Relaxed point defects in Ba2SrB18 (P4/mmm)

Each is one defect in a periodic cell, named by the atoms that it adds and removes. Nearby atoms may have rearranged, and its site needn't be the most stable one. Unless it was free, the lattice is the bulk crystal's, which may come from another functional.

One interstitial Mg atom (B90Ba10MgSr5), relaxed in r2SCAN with the lattice free:
106
Lattice="8.5318 -4.239 0 4.2698 8.4859 0 0 0 12.7299" pbc="T T T"
B 6.375 -2.146 0.848
B 6.438 6.369 0.848
B 2.137 2.093 0.85
B 6.406 2.111 0.853
B 10.676 2.13 0.85
B 5.135 -2.139 2.1
B 7.651 -2.136 2.084
B 9.396 -2.134 2.087
B 2.145 -0.872 2.087
B 6.379 -0.887 2.1
B 2.14 0.859 2.083
B 6.384 0.858 2.102
B 10.677 0.866 2.109
B 3.406 2.112 2.092
B 5.146 2.121 2.094
B 7.667 2.101 2.094
B 9.407 2.111 2.092
B 2.136 3.357 2.109
B 6.429 3.364 2.102
B 10.673 3.363 2.083
B 6.434 5.11 2.1
B 10.668 5.095 2.087
B 3.417 6.357 2.087
B 5.162 6.358 2.084
B 7.678 6.362 2.1
B 2.136 2.115 3.348
B 10.677 2.108 3.348
B 6.401 -2.14 3.352
B 6.406 2.111 3.355
B 6.412 6.363 3.352
Ba 4.27 -0.014 4.248
Ba 8.525 -0.012 4.245
Ba 4.287 4.235 4.245
Ba 8.543 4.236 4.248
Ba 4.275 8.474 4.244
B 6.404 -2.134 5.101
B 2.138 2.115 5.102
B 6.406 2.111 5.103
B 10.675 2.108 5.102
B 6.409 6.357 5.101
B 5.147 -2.132 6.357
B 7.661 -2.131 6.357
B 9.413 -2.128 6.357
B 2.138 -0.878 6.357
B 6.404 -0.88 6.357
B 2.139 0.859 6.357
B 6.405 0.859 6.357
B 10.673 0.859 6.357
B 3.397 2.112 6.357
B 5.149 2.113 6.357
B 7.664 2.11 6.357
B 9.416 2.11 6.357
B 2.139 3.364 6.357
B 6.408 3.364 6.357
B 10.674 3.363 6.357
B 6.409 5.103 6.357
B 10.675 5.101 6.357
B 3.4 6.35 6.357
B 5.151 6.354 6.357
B 7.666 6.355 6.357
B 6.404 -2.134 7.612
B 2.138 2.115 7.612
B 6.406 2.111 7.611
B 10.675 2.108 7.612
B 6.409 6.357 7.612
Ba 4.27 -0.014 8.466
Ba 8.525 -0.012 8.468
Ba 4.287 4.235 8.468
Ba 8.543 4.236 8.466
Ba 4.275 8.474 8.469
B 6.401 -2.14 9.362
B 2.136 2.115 9.366
B 6.406 2.111 9.359
B 10.677 2.108 9.366
B 6.412 6.363 9.362
B 5.135 -2.139 10.614
B 7.651 -2.136 10.63
B 9.396 -2.134 10.627
B 2.145 -0.872 10.627
B 6.379 -0.887 10.614
B 2.14 0.859 10.631
B 6.384 0.858 10.612
B 10.677 0.866 10.605
B 3.406 2.112 10.622
B 5.146 2.121 10.62
B 7.667 2.101 10.62
B 9.407 2.111 10.622
B 2.136 3.357 10.605
B 6.429 3.364 10.612
B 10.673 3.363 10.631
B 6.434 5.11 10.614
B 10.668 5.095 10.627
B 3.417 6.357 10.627
B 5.162 6.358 10.63
B 7.678 6.362 10.614
B 6.375 -2.146 11.865
B 2.137 2.093 11.863
B 6.406 2.111 11.861
B 10.676 2.13 11.863
B 6.438 6.369 11.865
Sr 4.223 -0.022 12.722
Sr 7.995 -0.034 12.722
Mg 2.141 4.231 12.722
Sr 8.59 4.244 12.722
Sr 4.818 4.257 12.722
Sr 4.275 8.474 12.722
